Relaxed surfaces of MgTi3N (Pm-3m)

Miller indices refer to the conventional cell with roughly a = 4.2 Å. A slab's termination, or an adsorbate's site, needn't be the most stable one. Unless it was free, the lattice is the bulk crystal's, which may come from another functional.

A (100) slab (4 Mg, 4 N and 12 Ti atoms), relaxed in r2SCAN with the first 10 atoms held:
20
Lattice="4.1785 0 0 0 4.1785 0 0 0 29.3247" pbc="T T F"
Mg 0 0 11.528
Ti 2.089 2.089 11.528
Ti 2.089 0 13.618
Ti 0 2.089 13.618
N 2.089 2.089 13.618
Mg 0 0 15.707
Ti 2.089 2.089 15.707
Ti 2.089 0 17.796
Ti 0 2.089 17.796
N 2.089 2.089 17.796
Mg 0 0 7.247
Ti 2.089 2.089 7.49
Ti 2.089 0 9.341
Ti 0 2.089 9.341
N 2.089 2.089 9.516
Mg 0 0 19.9
Ti 2.089 2.089 19.902
Ti 2.089 0 21.919
Ti 0 2.089 21.919
N 2.089 2.089 22.119

A (111) slab (12 Mg, 12 N and 36 Ti atoms), relaxed in r2SCAN:
60
Lattice="5.9093 0 0 0 10.2352 0 0 0 29.1747" pbc="T T F"
N 0 10.225 7.868
Mg 0 3.419 8.397
Mg 2.955 8.52 8.415
Ti 1.535 0.901 8.537
Ti 4.374 0.901 8.537
Ti 0 8.444 8.54
Ti 2.955 3.362 8.595
Ti 1.411 5.991 8.595
Ti 4.498 5.991 8.595
N 2.955 1.729 9.797
N 0 6.804 9.827
Mg 0 0.001 10.934
Mg 2.955 5.119 10.946
Ti 2.955 10.228 10.927
Ti 1.459 2.571 10.958
Ti 4.45 2.571 10.958
Ti 0 5.085 10.979
Ti 1.496 7.685 10.951
Ti 4.414 7.685 10.951
N 0 3.401 12.207
N 2.955 8.542 12.182
Ti 0 1.692 13.378
Mg 2.955 1.704 13.374
Ti 1.485 4.267 13.381
Ti 4.424 4.267 13.381
Mg 0 6.824 13.383
Ti 2.955 6.821 13.368
Ti 1.47 9.387 13.366
Ti 4.439 9.387 13.366
N 2.955 5.126 14.588
N 0 10.227 14.587
Ti 1.47 0.851 15.794
Ti 4.44 0.851 15.794
Mg 0 3.413 15.8
Ti 2.955 3.425 15.796
Ti 1.484 5.965 15.809
Ti 4.425 5.965 15.809
Ti 0 8.532 15.807
Mg 2.955 8.529 15.791
N 2.955 1.717 16.967
N 0 6.811 16.993
Ti 2.955 0.033 18.196
Ti 1.496 2.547 18.216
Ti 4.414 2.547 18.216
Ti 0 5.124 18.248
Mg 2.955 5.116 18.241
Ti 1.459 7.667 18.224
Ti 4.45 7.667 18.224
Mg 0 10.234 18.229
N 2.955 8.549 19.347
N 0 3.388 19.378
Ti 0 1.756 20.58
Ti 1.419 4.217 20.638
Ti 4.49 4.217 20.638
Ti 2.955 6.909 20.635
Ti 1.544 9.361 20.58
Ti 4.365 9.361 20.58
Mg 2.955 1.698 20.778
Mg 0 6.832 20.759
N 2.955 5.128 21.306

A (211) slab (6 Mg, 6 N and 18 Ti atoms), relaxed in r2SCAN with the first 13 atoms held:
30
Lattice="5.9093 0 0 0 7.2373 0 0 0 24.9352" pbc="T T F"
Mg 0 2.412 10.762
Ti 2.955 2.412 10.762
N 0 6.031 10.762
Ti 1.477 4.825 11.615
Ti 4.432 4.825 11.615
Ti 0 0 12.468
Mg 2.955 0 12.468
N 2.955 3.619 12.468
Ti 1.477 2.412 13.321
Ti 4.432 2.412 13.321
N 0 1.206 14.173
Mg 0 4.825 14.173
Ti 2.955 4.825 14.173
Mg 0 7.115 7.286
Ti 2.955 0.136 7.481
Ti 1.503 2.297 8.18
Ti 4.406 2.297 8.18
Mg 2.955 4.81 8.887
N 2.955 1.212 9.15
Ti 0 4.75 9.153
Ti 1.475 7.182 9.878
Ti 4.434 7.182 9.878
Ti 1.483 -0.001 15.02
Ti 4.427 -0.001 15.02
Ti 0 2.331 15.878
Mg 2.955 2.434 16.014
N 2.955 6.163 15.964
Ti 1.509 4.91 16.631
Ti 4.4 4.91 16.631
N 0 3.822 17.069

A (310) slab (8 Mg, 8 N and 24 Ti atoms), relaxed in r2SCAN with the first 15 atoms held:
40
Lattice="4.1785 0 0 0 13.2135 0 0 0 24.6101" pbc="T T F"
Mg 0 1.321 10.653
Ti 0 7.928 10.653
N 2.089 7.928 10.653
Ti 2.089 5.946 11.314
Ti 2.089 12.553 11.314
Ti 0 3.964 11.975
N 2.089 3.964 11.975
Mg 0 10.571 11.975
Ti 2.089 1.982 12.635
Ti 2.089 8.589 12.635
Ti 0 0 13.296
N 2.089 0 13.296
Mg 0 6.607 13.296
Ti 2.089 4.625 13.957
Ti 2.089 11.231 13.957
Ti 2.089 4.316 7.383
Ti 2.089 11.35 7.524
N 2.089 2.495 7.872
Mg 0 9.253 7.925
Ti 0 2.611 8.137
Ti 2.089 0.693 8.704
Ti 2.089 7.302 8.764
Mg 0 5.311 9.204
Ti 0 11.944 9.215
N 2.089 11.915 9.399
Ti 2.089 9.886 9.918
Ti 2.089 3.32 9.953
Mg 0 2.629 14.579
N 2.089 9.195 14.562
Ti 0 9.252 14.692
Ti 2.089 0.595 15.339
Ti 2.089 7.247 15.426
Ti 0 5.228 15.873
N 2.089 5.316 16.036
Mg 0 11.896 15.994
Ti 2.089 3.353 16.437
Ti 2.089 9.92 16.414
Ti 0 1.447 17.195
N 2.089 1.529 17.247
Mg 0 8.017 17.344
